Relaxed point defects in Zr2TiN (Immm)

Each is one defect in a periodic cell, named by the atoms that it adds and removes. Nearby atoms may have rearranged, and its site needn't be the most stable one. Unless it was free, the lattice is the bulk crystal's, which may come from another functional.

One Zr vacancy (N15Ti15Zr29), relaxed in r2SCAN:
59
Lattice="0 0 -9.9653 -8.3156 -6.1255 4.9826 -8.3156 6.1255 -4.9826" pbc="T T T"
Zr -8.316 1.976 -11.486
Zr -11.633 2.06 -11.487
Zr -4.998 2.06 -11.487
Ti -9.922 4.121 -10.06
Ti -6.709 4.121 -10.06
N -13.304 2.042 -9.953
N -3.327 2.042 -9.953
N -9.977 2.053 -9.967
N -6.654 2.053 -9.967
Ti -9.987 0 -9.917
Ti -6.644 0 -9.917
Zr -11.636 2.079 -8.442
Zr -8.316 2.095 -8.449
Zr -4.995 2.079 -8.442
Zr -9.986 -4.1 -6.506
Zr -6.646 -4.1 -6.506
Zr -13.289 0 -6.498
Zr -9.969 0 -6.526
Zr -6.662 0 -6.526
Zr -3.342 0 -6.498
Zr -9.986 4.1 -6.506
Zr -6.646 4.1 -6.506
N -8.316 -4.108 -4.97
Ti -8.316 -2.053 -4.995
Ti -11.617 -2.041 -4.989
Ti -5.014 -2.041 -4.989
N -14.917 0 -4.97
N -11.632 0 -4.983
N -8.316 0 -5.013
N -4.999 0 -4.983
N -1.714 0 -4.97
Ti -11.617 2.041 -4.989
Ti -5.014 2.041 -4.989
Ti -8.316 2.053 -4.995
N -8.316 4.108 -4.97
Zr 0 0 -3.564
Zr -9.975 -4.108 -3.464
Zr -6.656 -4.108 -3.464
Zr -9.961 0 -3.477
Zr -6.67 0 -3.477
Zr -9.975 4.108 -3.464
Zr -6.656 4.108 -3.464
Zr -13.274 0 -3.444
Zr -3.357 0 -3.444
Zr -11.633 -2.06 -1.522
Zr -4.998 -2.06 -1.522
Zr -8.316 -1.976 -1.52
Ti -9.922 -4.121 -0.094
Ti -6.709 -4.121 -0.094
Ti 0 0 -0.09
N -9.977 -2.053 -0.002
N -6.654 -2.053 -0.002
N -13.304 -2.042 0.012
N -3.327 -2.042 0.012
Ti -13.287 0 -0.002
Ti -3.344 0 -0.002
Zr -11.636 -2.079 1.523
Zr -8.316 -2.095 1.517
Zr -4.995 -2.079 1.523

One Ti vacancy (N15Ti14Zr30), relaxed in r2SCAN:
59
Lattice="0 0 -9.9653 -8.3156 -6.1255 4.9826 -8.3156 6.1255 -4.9826" pbc="T T T"
Zr -11.64 2.076 -11.487
Zr -8.316 2.057 -11.499
Zr -4.991 2.076 -11.487
N -13.311 2.026 -9.965
N -9.97 2.048 -9.965
N -6.661 2.048 -9.965
N -3.32 2.026 -9.965
Ti -9.98 4.087 -9.965
Ti -6.651 4.087 -9.965
Zr -11.64 2.076 -8.443
Zr -8.316 2.057 -8.431
Zr -4.991 2.076 -8.443
Zr -9.942 -4.147 -6.476
Zr -6.689 -4.147 -6.476
Zr -13.303 0 -6.509
Zr -9.971 0 -6.513
Zr -6.66 0 -6.513
Zr -3.328 0 -6.509
Zr 0 0 -6.456
Zr -9.942 4.147 -6.476
Zr -6.689 4.147 -6.476
N -8.316 -4.073 -4.983
Ti -11.606 -2.052 -4.983
Ti -5.025 -2.052 -4.983
Ti -8.316 -2.027 -4.983
N -14.933 0 -4.983
N -11.635 0 -4.983
N -8.316 0 -4.983
N -4.996 0 -4.983
N -1.698 0 -4.983
Ti -8.316 2.027 -4.983
Ti -11.606 2.052 -4.983
Ti -5.025 2.052 -4.983
N -8.316 4.073 -4.983
Zr -9.942 -4.147 -3.49
Zr -6.689 -4.147 -3.49
Zr -13.303 0 -3.456
Zr -9.971 0 -3.452
Zr -6.66 0 -3.452
Zr -3.328 0 -3.456
Zr 0 0 -3.509
Zr -9.942 4.147 -3.49
Zr -6.689 4.147 -3.49
Zr -11.64 -2.076 -1.522
Zr -8.316 -2.057 -1.534
Zr -4.991 -2.076 -1.522
Ti -9.98 -4.087 0
Ti -6.651 -4.087 0
N -13.311 -2.026 0
N -9.97 -2.048 0
N -6.661 -2.048 0
N -3.32 -2.026 0
Ti -13.189 0 0
Ti -9.979 0 0
Ti -6.653 0 0
Ti -3.442 0 0
Zr -11.64 -2.076 1.522
Zr -8.316 -2.057 1.534
Zr -4.991 -2.076 1.522
